Relaxed structures from a DFT study of interstitial C in Al7BN8 (Cm)

They can include metastable forms and reference structures, such as a clean host or a free molecule. Learned potentials proposed many of the starting structures, and made any amorphous part.

A periodic cell (Al42B6CN48), relaxed in DD-RSH-CAM:
97
Lattice="9.7657 0 0.0055 4.8829 -9.1373 0.0027 -0.0177 0 -10.5579" pbc="T T T"
N 12.871 -6.118 -10.547
N 3.114 -0.005 -10.541
Al 4.995 -0.006 -10.528
Al 7.305 -4.549 -9.762
Al 7.355 -7.647 -9.669
Al 2.528 -4.6 -9.687
N 5.412 -4.576 -9.679
N 10.429 -4.599 -9.679
Al 2.463 -1.49 -9.656
N 5.475 -7.65 -9.645
N 10.34 -7.582 -9.63
Al 12.228 -7.588 -9.643
N 5.465 -1.56 -9.621
Al 7.351 -1.614 -9.611
N 10.349 -1.505 -9.635
N 8.175 -4.986 -8.029
Al 4.947 -7.592 -7.87
Al 9.818 -7.639 -7.856
Al 10.051 -4.661 -7.887
Al 4.94 -4.541 -7.869
C 7.517 -3.816 -7.946
Al 9.822 -1.517 -7.853
N 7.899 -7.847 -7.804
N 12.806 -7.443 -7.79
N 3.014 -4.678 -7.805
Al 4.9 -1.478 -7.85
N 7.911 -1.49 -7.758
N 2.989 -1.401 -7.801
N 5.69 -9.131 -7.013
N 10.405 -9.123 -6.978
Al 12.242 -9.044 -6.952
N 10.644 -6.151 -6.985
N 5.56 -6.066 -7.011
B 12.238 -6.118 -6.978
N 10.374 -3.073 -7.015
Al 2.473 -3.037 -6.976
B 2.435 -0.027 -7.022
Al 7.381 -6.289 -6.95
N 5.592 -2.961 -6.944
B 7.253 -2.776 -6.855
N 12.753 -6.078 -5.392
N 2.96 0 -5.399
Al 4.99 -9.124 -5.26
Al 9.738 -9.125 -5.265
Al 4.878 -6.073 -5.284
N 8 -6.093 -5.252
Al 9.884 -6.09 -5.253
N 7.826 -2.964 -5.348
Al 9.73 -3.032 -5.283
N 12.877 -9.099 -5.233
N 3.078 -3.034 -5.242
Al 4.945 -3.015 -5.209
N 5.485 -7.578 -4.368
Al 7.362 -7.587 -4.352
N 5.473 -4.574 -4.362
Al 7.35 -4.579 -4.384
Al 2.468 -4.53 -4.364
N 10.351 -4.535 -4.369
Al 2.462 -1.541 -4.361
N 10.351 -1.535 -4.361
N 10.366 -7.627 -4.347
Al 12.247 -7.621 -4.344
N 5.465 -1.471 -4.332
Al 7.346 -1.433 -4.326
Al 4.939 -7.627 -2.589
Al 9.827 -7.603 -2.572
N 7.904 -4.689 -2.554
Al 4.948 -4.558 -2.579
Al 9.819 -4.577 -2.588
Al 4.936 -1.524 -2.562
Al 9.825 -1.504 -2.577
N 12.791 -7.734 -2.509
N 7.908 -7.5 -2.532
N 3.026 -4.436 -2.524
N 3.02 -1.649 -2.522
N 7.906 -1.363 -2.507
N 5.694 -6.1 -1.758
N 10.589 -3.041 -1.753
N 5.53 -9.133 -1.716
N 10.579 -9.132 -1.721
B 7.328 -6.114 -1.738
N 10.411 -6.086 -1.726
Al 12.248 -6.089 -1.705
B 2.444 -3.037 -1.735
N 5.539 -3.041 -1.723
Al 7.38 -3.033 -1.735
Al 2.487 -0.003 -1.703
B 7.326 -0.005 -1.699
N 7.839 -6.108 -0.208
N 2.978 -3.032 -0.145
N 7.84 -0.016 -0.106
Al 4.989 -6.122 -0.007
Al 9.745 -6.082 -0.011
N 8.047 -3.052 -0.038
Al 9.913 -3.054 0.005
Al 4.868 -3.043 -0.012
Al 9.739 -0.012 0.001

A periodic cell (Al42B6CN48, charge -1, net moment 1 μB), relaxed in DD-RSH-CAM:
97
Lattice="9.7657 0 0.0055 4.8829 -9.1373 0.0027 -0.0177 0 -10.5579" pbc="T T T"
Al 9.868 -9.132 -10.522
N 8.002 -3.073 -10.53
Al 9.888 -3.063 -10.537
N 3.106 -0.003 -10.546
N 5.38 -4.573 -9.757
N 5.478 -7.649 -9.653
Al 7.359 -7.646 -9.661
Al 2.588 -4.601 -9.666
Al 7.286 -4.595 -9.706
N 10.487 -4.59 -9.702
Al 2.455 -1.491 -9.658
N 10.331 -7.572 -9.629
Al 12.221 -7.583 -9.635
Al 7.344 -1.59 -9.602
N 5.457 -1.547 -9.621
N 10.341 -1.504 -9.64
N 8.295 -5.075 -8.097
Al 4.939 -7.6 -7.874
Al 10.064 -4.652 -7.912
Al 5.207 -4.483 -7.877
Al 9.804 -1.539 -7.854
N 7.885 -7.871 -7.797
Al 9.806 -7.598 -7.849
N 12.808 -7.459 -7.798
N 3.068 -4.685 -7.797
C 7.304 -4.082 -7.78
N 7.897 -1.518 -7.768
N 2.976 -1.403 -7.81
Al 4.877 -1.435 -7.844
N 10.399 -9.082 -6.981
Al 12.237 -9.061 -6.961
Al 7.382 -6.254 -6.994
N 5.549 -6.115 -7.004
N 10.679 -6.133 -6.987
B 12.265 -6.095 -6.993
Al 2.505 -3.061 -6.984
N 10.395 -3.074 -7.013
N 0.794 -0.011 -7.023
B 2.423 -0.031 -7.038
N 5.558 -2.841 -6.894
B 7.213 -2.831 -6.872
N 12.76 -6.076 -5.378
N 2.958 -0.002 -5.397
Al 4.986 -9.122 -5.269
Al 9.737 -9.115 -5.269
Al 4.878 -6.069 -5.297
N 8.008 -6.083 -5.274
Al 9.893 -6.079 -5.27
N 7.832 -2.958 -5.331
Al 9.73 -3.032 -5.292
N 12.872 -9.102 -5.234
N 3.068 -3.028 -5.229
Al 4.93 -2.99 -5.196
N 5.485 -7.578 -4.371
Al 7.363 -7.578 -4.376
Al 12.246 -7.618 -4.353
N 5.474 -4.565 -4.368
Al 7.353 -4.57 -4.398
Al 2.47 -4.529 -4.362
N 10.354 -4.532 -4.366
Al 2.453 -1.535 -4.362
N 10.344 -1.53 -4.359
N 10.365 -7.616 -4.35
N 5.463 -1.449 -4.314
Al 7.345 -1.438 -4.32
Al 4.938 -7.627 -2.599
Al 9.823 -7.595 -2.577
Al 4.951 -4.553 -2.584
Al 9.816 -4.574 -2.59
Al 4.932 -1.511 -2.558
Al 9.82 -1.503 -2.577
N 12.787 -7.737 -2.512
N 7.907 -7.499 -2.545
N 7.901 -4.686 -2.549
N 3.026 -4.435 -2.519
N 3.013 -1.642 -2.521
N 7.904 -1.369 -2.488
N 5.692 -6.104 -1.774
N 5.526 -9.131 -1.718
Al 7.365 -9.132 -1.706
N 10.575 -9.121 -1.715
B 7.326 -6.114 -1.74
N 10.405 -6.083 -1.726
Al 12.242 -6.087 -1.703
B 2.442 -3.031 -1.721
N 5.539 -3.029 -1.735
Al 7.378 -3.043 -1.701
N 10.574 -3.037 -1.747
B 7.324 0 -1.695
N 7.837 -6.116 -0.217
N 2.981 -3.018 -0.156
N 7.838 -0.012 -0.105
Al 4.98 -6.129 -0.026
Al 9.746 -6.062 -0.001
N 12.886 -6.132 0.003
Al 4.865 -3.031 -0.027
Al 9.738 -0.009 0.001

A periodic cell (Al42B6CN48, charge -2), relaxed in DD-RSH-CAM:
97
Lattice="9.7657 0 0.0055 4.8829 -9.1373 0.0027 -0.0177 0 -10.5579" pbc="T T T"
N 8.015 -9.117 -10.502
Al 9.886 -9.117 -10.504
Al 4.983 -6.104 -10.524
Al 9.735 -6.056 -10.512
N 12.883 -6.088 -10.518
Al 4.88 -3.029 -10.544
N 8.007 -3.034 -10.538
Al 9.906 -3.04 -10.52
Al 9.743 -0.001 -10.533
Al 7.331 -4.614 -9.83
Al 7.399 -1.477 -9.681
N 10.445 -1.491 -9.683
N 5.485 -7.634 -9.613
Al 7.379 -7.617 -9.58
N 10.361 -7.571 -9.604
Al 12.252 -7.575 -9.605
Al 2.511 -4.579 -9.632
N 10.431 -4.561 -9.64
N 5.467 -4.538 -9.636
Al 2.529 -1.489 -9.63
N 5.505 -1.54 -9.618
N 8.061 -5.208 -8.327
N 8.112 -1.078 -8.091
Al 9.869 -1.451 -7.907
Al 4.939 -7.619 -7.831
Al 9.813 -7.597 -7.822
N 12.795 -7.353 -7.756
N 3.053 -4.659 -7.786
Al 4.962 -4.598 -7.827
Al 9.844 -4.572 -7.822
Al 5.005 -1.503 -7.816
N 3.092 -1.419 -7.792
N 7.913 -7.875 -7.719
C 8.059 -4.282 -7.118
N 5.75 -9.126 -6.985
N 10.435 -9.112 -6.958
Al 12.279 -9.011 -6.995
N 5.538 -6.111 -6.966
N 10.629 -6.093 -6.982
B 12.224 -6.07 -6.991
Al 2.515 -3.021 -6.971
N 10.474 -2.961 -7.036
B 2.475 -0.016 -6.983
Al 7.387 -6.201 -6.924
N 5.638 -3.062 -6.896
B 7.113 -3.355 -6.537
N 12.752 -6.069 -5.361
Al 9.643 -3.101 -5.386
N 2.974 -0.054 -5.354
Al 9.743 -9.123 -5.253
Al 4.872 -6.106 -5.256
Al 9.842 -6.078 -5.265
Al 0.106 -0.031 -5.264
N 12.874 -9.109 -5.242
N 7.984 -6.214 -5.154
N 3.095 -3.056 -5.215
Al 4.946 -3.042 -5.159
N 7.743 -2.987 -5.14
Al 12.245 -7.614 -4.361
Al 2.448 -4.541 -4.356
N 10.336 -4.54 -4.361
N 10.323 -1.587 -4.364
Al 7.342 -7.668 -4.319
N 5.467 -7.625 -4.339
N 10.373 -7.623 -4.339
Al 7.358 -4.665 -4.335
N 5.468 -4.614 -4.321
Al 2.436 -1.581 -4.35
N 5.446 -1.47 -4.308
Al 7.325 -1.415 -4.293
Al 4.929 -7.636 -2.569
Al 9.825 -7.594 -2.565
Al 4.943 -4.569 -2.553
Al 9.822 -4.582 -2.577
Al 9.826 -1.513 -2.58
N 12.784 -7.716 -2.521
N 7.907 -7.534 -2.508
N 7.907 -4.719 -2.503
N 3.021 -4.435 -2.504
N 3.01 -1.658 -2.493
Al 4.927 -1.519 -2.542
N 7.906 -1.352 -2.487
N 10.571 -9.122 -1.712
B 12.226 -9.103 -1.7
N 5.684 -6.11 -1.728
B 7.349 -6.147 -1.723
N 10.414 -6.085 -1.693
Al 12.25 -6.083 -1.679
B 2.453 -3.04 -1.709
N 5.546 -3.043 -1.709
Al 7.389 -3.033 -1.717
N 10.582 -3.047 -1.733
N 0.65 -0.002 -1.709
Al 2.487 -0.007 -1.66
N 12.739 -9.082 -0.193
N 7.853 -6.149 -0.243
N 3.016 -3.035 -0.13

A periodic cell (Al42B6CN48, net moment 2 μB), relaxed in DD-RSH-CAM:
97
Lattice="9.7657 0 0.0055 4.8829 -9.1373 0.0027 -0.0177 0 -10.5579" pbc="T T T"
Al 9.872 -9.133 -10.529
N 12.891 -6.106 -10.547
N 8.004 -3.062 -10.526
Al 9.893 -3.05 -10.548
N 3.11 -0.01 -10.549
Al 7.345 -4.621 -9.803
Al 7.357 -7.664 -9.666
Al 2.551 -4.59 -9.685
N 5.473 -4.556 -9.658
N 10.459 -4.595 -9.713
Al 2.457 -1.492 -9.659
N 5.48 -7.644 -9.645
N 10.342 -7.575 -9.63
Al 12.232 -7.573 -9.638
Al 7.344 -1.564 -9.614
N 5.462 -1.539 -9.619
N 10.339 -1.501 -9.639
N 8.235 -5.077 -8.139
Al 4.933 -7.605 -7.87
Al 9.808 -7.62 -7.854
Al 10.067 -4.658 -7.929
Al 9.796 -1.534 -7.855
N 7.884 -7.87 -7.804
N 12.798 -7.452 -7.792
N 3.039 -4.673 -7.808
Al 5.007 -4.521 -7.834
N 7.878 -1.522 -7.763
N 2.971 -1.402 -7.808
Al 4.874 -1.443 -7.849
C 7.452 -4.088 -7.658
N 10.396 -9.098 -6.977
Al 12.232 -9.057 -6.953
Al 7.358 -6.289 -6.982
N 5.536 -6.097 -7.006
N 10.651 -6.135 -6.994
B 12.243 -6.114 -6.982
N 10.368 -3.084 -7.023
Al 2.475 -3.042 -6.98
N 0.789 -0.009 -7.021
B 2.422 -0.035 -7.036
N 5.559 -2.89 -6.931
B 7.198 -2.792 -6.874
N 12.749 -6.074 -5.39
N 2.954 0 -5.4
Al 4.985 -9.121 -5.262
Al 9.732 -9.117 -5.266
Al 4.872 -6.073 -5.283
N 8.004 -6.079 -5.284
Al 9.888 -6.08 -5.264
Al 9.72 -3.027 -5.288
N 7.817 -2.944 -5.333
N 12.872 -9.097 -5.232
N 3.069 -3.028 -5.242
Al 4.934 -2.994 -5.203
N 5.485 -7.574 -4.367
Al 7.363 -7.577 -4.374
N 10.364 -7.618 -4.354
N 5.47 -4.566 -4.368
Al 7.349 -4.567 -4.398
Al 2.466 -4.524 -4.366
N 10.349 -4.528 -4.372
Al 2.456 -1.536 -4.362
N 10.346 -1.532 -4.362
Al 12.244 -7.617 -4.349
N 5.46 -1.457 -4.319
Al 7.342 -1.426 -4.314
Al 4.943 -7.622 -2.589
Al 9.83 -7.597 -2.582
Al 9.823 -4.572 -2.593
Al 4.954 -4.55 -2.582
Al 4.935 -1.518 -2.555
Al 9.826 -1.5 -2.579
N 12.793 -7.733 -2.509
N 7.91 -7.494 -2.549
N 7.907 -4.685 -2.549
N 3.03 -4.43 -2.525
N 3.018 -1.648 -2.521
N 7.908 -1.364 -2.488
N 5.699 -6.093 -1.755
B 7.337 -6.121 -1.755
N 5.533 -9.128 -1.718
Al 7.37 -9.134 -1.71
N 10.58 -9.123 -1.719
B 12.211 -9.129 -1.696
N 10.423 -6.083 -1.738
Al 12.259 -6.082 -1.706
B 2.451 -3.032 -1.734
N 5.545 -3.036 -1.715
Al 7.383 -3.033 -1.71
N 10.582 -3.036 -1.749
N 7.862 -6.138 -0.229
N 2.996 -3.027 -0.144
N 7.845 0 -0.106
Al 5.006 -6.11 0.003
Al 9.77 -6.086 -0.026
Al 4.886 -3.032 -0.001
Al 9.744 -0.003 -0.002

A periodic cell (Al42B6CN48), relaxed in HSE06:
97
Lattice="9.7657 0 0.0055 4.8829 -9.1373 0.0027 -0.0177 0 -10.5579" pbc="T T T"
N 7.989 -3.074 -10.55
Al 4.998 -6.098 -10.528
N 12.882 -6.097 -10.536
Al 2.418 -1.502 -9.767
Al 12.229 -7.582 -9.65
Al 2.475 -4.599 -9.671
N 5.547 -1.553 -9.681
Al 7.415 -1.555 -9.682
N 10.291 -1.529 -9.679
N 5.466 -7.653 -9.62
Al 7.353 -7.709 -9.609
N 10.349 -7.596 -9.635
N 10.359 -4.605 -9.643
N 5.457 -4.534 -9.632
Al 7.346 -4.544 -9.643
N 3.294 -1.943 -8.034
C 2.63 -0.769 -7.951
Al 4.899 -7.569 -7.851
Al 9.821 -7.608 -7.853
Al 4.933 -4.591 -7.858
Al 9.83 -4.546 -7.868
Al 5.17 -1.613 -7.888
Al 9.828 -1.492 -7.867
N 7.911 -7.581 -7.756
N 12.753 -7.492 -7.795
N 3.015 -4.805 -7.807
N 7.924 -4.394 -7.792
N 7.898 -1.634 -7.799
Al 12.24 -9.129 -6.97
N 5.521 -6.076 -6.981
N 10.574 -6.085 -7.011
B 12.201 -6.12 -7.016
Al 7.359 -5.995 -6.954
Al 2.496 -3.244 -6.951
N 5.763 -3.106 -6.986
B 7.358 -3.071 -6.981
N 10.442 -3.018 -7.009
N 5.49 -0.026 -7.016
N 5.595 -9.052 -6.944
B 7.254 -8.866 -6.858
N 7.824 -9.057 -5.35
N 12.723 -6.091 -5.397
N 7.868 -3.032 -5.395
Al 9.728 -9.123 -5.282
Al 4.854 -6.079 -5.267
Al 9.873 -6.078 -5.258
N 3.119 -3.046 -5.255
Al 5.002 -3.044 -5.256
Al 9.759 -3.026 -5.282
Al 4.946 -9.107 -5.208
N 12.844 -9.125 -5.236
N 7.996 -6.053 -5.235
N 10.35 -7.627 -4.361
Al 12.228 -7.631 -4.354
Al 2.48 -4.542 -4.354
N 10.368 -4.531 -4.366
Al 2.468 -1.532 -4.388
N 5.468 -1.488 -4.371
Al 7.352 -1.485 -4.36
N 10.356 -1.529 -4.359
N 5.465 -7.562 -4.331
Al 7.347 -7.524 -4.325
N 5.483 -4.582 -4.349
Al 7.365 -4.575 -4.345
Al 4.935 -7.614 -2.561
Al 9.824 -7.596 -2.577
Al 4.943 -4.558 -2.574
Al 9.821 -4.581 -2.587
N 3.019 -1.646 -2.557
Al 4.934 -1.53 -2.59
Al 9.83 -1.513 -2.576
N 12.785 -7.743 -2.515
N 7.905 -7.453 -2.505
N 7.907 -4.692 -2.509
N 3.025 -4.453 -2.533
N 7.909 -1.389 -2.519
N 10.59 -9.133 -1.754
N 10.578 -3.054 -1.758
N 5.538 -9.133 -1.723
Al 7.38 -9.126 -1.737
B 12.21 -9.13 -1.73
N 5.698 -6.085 -1.724
B 7.327 -6.097 -1.699
N 10.412 -6.087 -1.712
Al 12.253 -6.094 -1.698
B 2.446 -3.068 -1.745
N 5.527 -3.04 -1.727
Al 7.365 -3.043 -1.708
N 2.954 -3.062 -0.214
N 12.74 -9.123 -0.142
N 7.837 -6.11 -0.107
Al 14.631 -9.134 -0.008
Al 9.736 -6.104 0.002
Al 9.873 -3.079 -0.007
Al 4.859 -3.035 -0.013
N 3.167 -0.006 -0.043
Al 5.033 -0.009 0.002

A periodic cell (Al42B6CN48, charge +1, net moment 1 μB), relaxed in DD-RSH-CAM:
97
Lattice="9.7657 0 0.0055 4.8829 -9.1373 0.0027 -0.0177 0 -10.5579" pbc="T T T"
Al 9.743 -0.007 -10.551
N 12.861 -6.103 -10.53
N 7.995 -3.055 -10.492
Al 9.873 -3.053 -10.526
N 3.135 -0.018 -10.536
Al 5.014 -0.019 -10.529
Al 7.293 -4.605 -9.76
Al 7.357 -7.674 -9.653
N 5.426 -4.594 -9.676
Al 12.203 -4.613 -9.67
Al 2.492 -1.507 -9.668
N 5.473 -7.654 -9.627
N 10.349 -7.6 -9.629
Al 12.226 -7.581 -9.638
N 10.326 -4.61 -9.636
N 5.507 -1.569 -9.614
Al 7.389 -1.559 -9.58
N 10.379 -1.504 -9.637
Al 9.824 -7.665 -7.853
Al 4.924 -7.639 -7.856
Al 4.798 -4.742 -7.937
N 7.769 -4.702 -7.934
Al 9.795 -4.603 -7.868
Al 4.914 -1.55 -7.875
N 7.917 -7.812 -7.796
N 12.768 -7.423 -7.787
N 2.935 -4.726 -7.817
Al 9.98 -1.467 -7.845
N 3.01 -1.438 -7.8
N 8.097 -1.367 -7.69
C 7.001 -3.529 -7.483
N 5.578 -3.264 -7.122
N 5.756 -9.113 -6.976
B 7.353 -9.123 -6.977
Al 7.316 -6.238 -6.966
N 5.49 -6.146 -6.991
N 10.546 -6.115 -7.009
B 12.176 -6.079 -7.016
Al 2.465 -3.079 -6.989
N 10.358 -3.067 -6.994
N 5.55 -0.051 -6.992
Al 12.262 -8.979 -6.904
B 7.794 -2.501 -6.753
N 7.89 -9.114 -5.395
N 12.731 -6.058 -5.385
Al 9.774 -9.133 -5.267
Al 4.867 -6.083 -5.268
N 8.006 -6.053 -5.271
Al 5.001 -3.068 -5.264
N 3.124 -3.035 -5.271
N 7.985 -2.835 -5.292
Al 5.03 -9.105 -5.23
N 12.911 -9.056 -5.196
Al 9.888 -6.081 -5.249
Al 9.864 -2.995 -5.21
Al 7.389 -7.555 -4.351
N 5.526 -4.575 -4.367
Al 7.403 -4.553 -4.369
Al 2.497 -4.523 -4.353
Al 2.534 -1.527 -4.359
N 5.51 -1.51 -4.367
N 5.512 -7.562 -4.345
N 10.377 -7.628 -4.349
Al 12.257 -7.586 -4.318
N 10.379 -4.533 -4.344
N 10.434 -1.496 -4.323
Al 7.389 -1.369 -4.262
Al 4.964 -7.626 -2.576
Al 9.849 -7.603 -2.567
Al 4.981 -4.552 -2.579
Al 9.841 -4.573 -2.564
Al 4.965 -1.54 -2.571
Al 9.871 -1.496 -2.551
N 12.812 -7.73 -2.486
N 7.93 -7.483 -2.522
N 7.929 -4.666 -2.525
N 3.053 -4.433 -2.519
N 3.056 -1.65 -2.514
N 7.942 -1.357 -2.459
N 5.56 -9.124 -1.698
Al 7.398 -9.136 -1.698
B 12.232 -9.136 -1.677
N 5.713 -6.097 -1.748
B 7.339 -6.123 -1.727
N 10.43 -6.087 -1.714
Al 12.266 -6.083 -1.696
B 2.466 -3.046 -1.719
N 5.56 -3.043 -1.706
Al 7.397 -3.023 -1.68
N 10.599 -3.043 -1.723
N 5.72 -0.003 -1.728
N 7.853 -6.133 -0.172
N 2.978 -3.058 -0.128
N 7.863 -0.006 -0.084
Al 4.983 -6.132 -0.012
Al 9.75 -6.112 -0.01
Al 4.877 -3.061 0

A periodic cell (Al42B6CN48, charge +1, atomic moments summing to 0.6 μB), relaxed in r2SCAN:
97
Lattice="9.7657 0 0.0055 4.8829 -9.1373 0.0027 -0.0177 0 -10.5579" pbc="T T T"
Al 4.986 -6.074 -10.547
Al 9.854 -6.139 -10.488
N 12.877 -6.104 -10.545
Al 4.853 -3.059 -10.542
N 7.994 -3.085 -10.549
Al 9.874 -3.054 -10.525
N 3.138 -0.077 -10.481
Al 0.001 -0.002 -10.548
Al 5.021 -0.034 -10.505
N 5.521 -4.566 -9.651
N 5.505 -7.625 -9.647
N 10.426 -7.639 -9.605
Al 12.293 -7.614 -9.629
Al 2.489 -4.615 -9.631
Al 7.398 -4.591 -9.647
N 10.372 -4.601 -9.624
Al 2.485 -1.552 -9.6
N 5.506 -1.58 -9.626
Al 7.382 -1.58 -9.629
N 10.371 -1.507 -9.629
Al 7.381 -7.767 -9.536
Al 4.958 -7.599 -7.852
Al 4.971 -4.584 -7.863
Al 4.956 -1.513 -7.857
Al 9.862 -7.642 -7.834
N 12.817 -7.492 -7.787
N 3.046 -4.704 -7.799
Al 9.833 -4.563 -7.844
N 7.925 -4.476 -7.804
N 7.927 -1.653 -7.802
Al 9.842 -1.532 -7.847
N 3.042 -1.411 -7.772
N 7.937 -7.779 -7.733
N 5.708 -9.132 -7.004
N 5.548 -6.093 -6.986
Al 7.387 -6.115 -6.961
N 10.585 -6.094 -7.003
B 12.222 -6.095 -6.993
Al 2.493 -3.055 -6.986
N 5.702 -3.041 -7.029
B 7.331 -3.017 -7.008
N 10.42 -3.049 -6.993
B 2.458 -0.005 -6.959
N 5.549 -0.014 -6.976
Al 7.388 -0.004 -6.981
N 7.854 -9.13 -5.355
N 12.736 -6.084 -5.398
N 7.847 -3.002 -5.448
Al 9.753 -9.133 -5.271
N 12.91 -9.121 -5.252
Al 4.87 -6.078 -5.278
N 3.105 -3.036 -5.258
Al 4.974 -3.006 -5.292
Al 9.744 -3.024 -5.288
Al 5.021 -9.116 -5.248
N 8.005 -6.082 -5.214
Al 9.881 -6.081 -5.248
Al 7.303 -4.533 -4.484
N 10.384 -7.632 -4.363
Al 12.262 -7.632 -4.381
Al 2.447 -4.527 -4.397
N 5.437 -4.545 -4.396
N 10.336 -4.525 -4.356
Al 2.468 -1.558 -4.365
Al 7.365 -1.465 -4.371
N 5.516 -7.566 -4.332
Al 7.398 -7.576 -4.297
N 5.481 -1.486 -4.349
N 10.357 -1.535 -4.347
Al 4.805 -4.397 -2.659
N 7.788 -4.425 -2.66
Al 9.989 -7.669 -2.57
Al 4.921 -7.584 -2.592
Al 9.798 -4.533 -2.588
Al 4.934 -1.501 -2.577
Al 9.834 -1.471 -2.57
N 12.786 -7.699 -2.518
N 2.942 -4.414 -2.541
N 3.016 -1.714 -2.521
N 7.931 -1.327 -2.52
N 8.107 -7.775 -2.419
C 7.014 -5.603 -2.202
N 5.582 -5.876 -1.84
N 5.559 -9.082 -1.712
N 10.363 -6.069 -1.715
Al 12.238 -6.061 -1.708
B 2.415 -3.057 -1.744
N 5.498 -2.997 -1.706
N 10.549 -3.022 -1.726
Al 7.325 -2.896 -1.688
N 5.758 -0.025 -1.695
B 7.36 -0.013 -1.699
Al 2.504 -0.16 -1.631
B 7.804 -6.635 -1.476
N 2.969 -3.079 -0.11
N 7.899 -0.023 -0.113
N 7.99 -6.298 -0.009
